Relaxed structures from a DFT study of gaseous SnCl3(NC4H8); name: trichloro(pyrrolidino)tin

They can include metastable forms and fragments. An ion may have rearranged or come apart. Learned potentials proposed many of the starting structures.

The neutral form of SnCl3(NC4H8) (4 C, 3 Cl, 8 H, 1 N and 1 Sn atoms, singlet), relaxed in ωB97X-D3(BJ):
17
pbc="F F F"
Sn -0.325 0.967 -2.254
Cl -0.038 -0.808 -3.691
Cl -2.427 1.794 -2.609
Cl 1.233 2.55 -2.795
C 0.931 -0.274 1.612
C -0.577 -0.624 1.678
C -1.077 -0.485 0.229
N -0.122 0.463 -0.354
C 1.198 0.042 0.129
H 1.149 0.609 2.23
H 1.572 -1.094 1.968
H -1.108 0.083 2.33
H -0.759 -1.636 2.068
H -2.104 -0.095 0.157
H -1.046 -1.468 -0.282
H 1.559 -0.866 -0.395
H 1.94 0.841 -0.02

The cation of SnCl3(NC4H8) (4 C, 3 Cl, 8 H, 1 N and 1 Sn atoms, charge +1, doublet), relaxed in ωB97X-D3(BJ):
17
pbc="F F F"
Sn 1.068 -0.481 -2.388
Cl -0.74 -0.697 -3.711
Cl 2.363 1.322 -2.764
Cl 2.185 -2.395 -1.992
C -1.138 -0.306 1.434
C -0.218 0.907 1.616
C 0.868 0.671 0.563
N 0.208 -0.067 -0.497
C -1.098 -0.541 -0.078
H -0.735 -1.188 1.958
H -2.16 -0.136 1.797
H 0.202 0.988 2.627
H -0.752 1.845 1.395
H 1.679 0.01 0.939
H 1.363 1.564 0.148
H -1.254 -1.577 -0.423
H -1.842 0.079 -0.623

The anion of SnCl3(NC4H8) (4 C, 3 Cl, 8 H, 1 N and 1 Sn atoms, charge -1, doublet), relaxed in ωB97X-D3(BJ):
17
pbc="F F F"
Sn -0.939 1.004 -2.232
Cl -0.521 3.228 -1.348
Cl -3.385 0.644 -1.803
Cl 1.042 0.565 -3.71
C -0.19 -0.882 1.576
C 1.226 -0.949 0.952
C 1.131 -0.048 -0.296
N -0.284 -0.102 -0.648
C -0.977 0.045 0.628
H -0.181 -0.497 2.61
H -0.651 -1.882 1.601
H 1.471 -1.982 0.657
H 2.014 -0.608 1.644
H 1.759 -0.389 -1.131
H 1.451 0.985 -0.035
H -2.038 -0.224 0.533
H -0.927 1.091 1.003

The neutral form of SnCl2(NC4H8) (4 C, 2 Cl, 8 H, 1 N and 1 Sn atoms, doublet), relaxed in ωB97X-D3(BJ):
16
pbc="F F F"
Sn 0.389 3.031 -0.456
Cl 0.06 2.606 1.901
Cl 2.746 2.607 -0.517
C -1.082 -1.117 0.422
C 0.291 -1.572 -0.084
C 1.043 -0.245 -0.231
N 0.04 0.762 -0.502
C -1.284 0.201 -0.331
H -1.886 -1.843 0.235
H -1.045 -0.914 1.504
H 0.8 -2.269 0.597
H 0.197 -2.067 -1.065
H 1.541 0.066 0.708
H 1.825 -0.208 -1.006
H -1.699 0.031 -1.346
H -1.938 0.932 0.171

The cation of SnCl2(NC4H8) (4 C, 2 Cl, 8 H, 1 N and 1 Sn atoms, charge +1, singlet), relaxed in ωB97X-D3(BJ):
16
pbc="F F F"
Sn 0.602 2.218 1.26
Cl -0.932 3.313 2.454
Cl 2.656 3.083 1.165
C -0.925 -1.404 -0.246
C 0.227 -1.153 -1.223
C 1.139 -0.196 -0.456
N 0.167 0.599 0.35
C -1.192 -0.021 0.35
H -1.821 -1.815 -0.73
H -0.613 -2.104 0.546
H 0.756 -2.072 -1.513
H -0.143 -0.669 -2.141
H 1.818 -0.745 0.217
H 1.738 0.455 -1.108
H -1.868 0.566 -0.291
H -1.61 -0.057 1.366

The anion of SnCl2(NC4H8) (4 C, 2 Cl, 8 H, 1 N and 1 Sn atoms, charge -1, singlet), relaxed in ωB97X-D3(BJ):
16
pbc="F F F"
Sn 0.983 -1.73 -1.743
Cl -1.408 -1.318 -2.391
Cl 0.508 -3.826 -0.542
C -1.048 0.51 0.716
C -0.229 1.483 -0.165
C 1.18 0.851 -0.189
N 0.973 -0.575 -0.012
C -0.077 -0.67 0.988
H -1.936 0.156 0.172
H -1.388 0.982 1.654
H -0.642 1.504 -1.185
H -0.223 2.517 0.222
H 1.79 1.266 0.645
H 1.732 1.067 -1.123
H 0.356 -0.564 2.008
H -0.572 -1.652 0.945
